Relaxed structures: GaAs0.5625Sb0.4375/In0.1875Al0.5625Ga0.25As on GaAs(001)

Each layer is strained to the substrate's lattice, and an alloy is one quasirandom cell.

A superlattice of the two layers (Al13As39Ga30In5Sb9), relaxed in r2SCAN:
96
Lattice="7.9917 0 0 0 7.9917 0 0 0 35.553" pbc="T T T"
Ga 0.048 0 0.733
Ga 7.963 3.991 0.824
Ga 3.94 7.962 0.811
Ga 4.023 4.016 0.859
As 1.969 0.015 2.23
As 1.982 3.985 2.23
As 6.011 3.992 2.324
Sb 6.018 7.973 2.334
Ga 1.939 5.994 3.627
Ga 1.989 2.003 3.69
Ga 6.096 5.889 3.832
Ga 5.995 2.074 3.854
As 0.053 2.014 5.2
As 3.936 2.016 5.204
As 0.087 5.976 5.215
Sb 3.949 5.981 5.264
Ga 0.081 0.005 6.624
Ga 0.102 3.99 6.641
Ga 3.897 0.123 6.741
Ga 3.884 3.878 6.762
As 1.953 0.04 8.206
Sb 6.022 0.045 8.227
As 1.952 3.956 8.207
Sb 6.026 3.956 8.223
Ga 1.988 5.979 9.573
Ga 1.911 2.016 9.69
Ga 5.985 5.996 9.789
Ga 6.121 2.002 9.91
As 0.088 2.026 11.319
Sb 3.95 2.025 11.311
Sb 0.059 5.98 11.312
Sb 3.921 5.959 11.313
Ga 0.118 0.113 12.797
Ga 3.859 0.001 12.881
Ga 0.038 3.897 12.89
Ga 3.976 3.985 13.007
Sb 6.004 0.039 14.3
As 1.968 0.042 14.382
As 6.039 3.936 14.354
As 1.965 3.961 14.41
Ga 6.101 5.913 15.76
Ga 1.913 6.006 15.761
Ga 2.004 1.994 15.888
Ga 5.976 2.055 15.929
As 0.001 1.926 17.304
Sb 4.019 5.969 17.284
As 7.987 6.073 17.255
As 3.984 2.029 17.378
Al 4.018 0.072 18.833
In 7.987 4.016 18.835
Al 7.961 7.98 18.786
Al 4.003 3.933 18.911
As 1.993 7.901 20.181
As 5.988 0.017 20.291
As 5.92 3.982 20.421
As 2.08 4.082 20.358
In 2.01 1.946 21.797
Ga 5.977 1.966 21.809
Al 2.028 6.041 21.771
Ga 5.956 6.029 21.778
As 0.002 6.101 23.151
As 7.897 1.899 23.278
As 3.989 6.017 23.265
As 4.083 1.986 23.351
Ga 4.015 4.015 24.732
In 7.983 4.03 24.73
Al 4.01 7.979 24.732
Al 7.972 7.966 24.735
As 2.008 7.988 26.143
As 5.979 7.967 26.164
As 2.097 4 26.256
As 5.903 4.007 26.275
Al 2.031 1.964 27.623
Ga 5.955 1.956 27.625
Al 2.037 6.028 27.628
Al 5.961 6.025 27.633
As 7.989 1.898 28.994
As 7.984 6.095 28.974
As 3.993 1.974 29.118
As 4.012 6.019 29.095
Al 4.025 4.013 30.508
In 7.956 4.005 30.508
Al 7.969 7.978 30.52
Al 4.008 7.976 30.56
As 1.983 7.895 31.923
As 2.098 4.102 31.954
As 5.996 7.989 32.011
As 5.892 3.995 32.084
In 2.028 2.006 33.444
Ga 5.966 1.981 33.48
Al 2.006 5.991 33.456
Ga 5.98 6.008 33.489
As 7.913 2.02 34.936
As 0.01 5.968 34.892
As 3.979 5.989 34.922
As 4.077 1.994 35.019
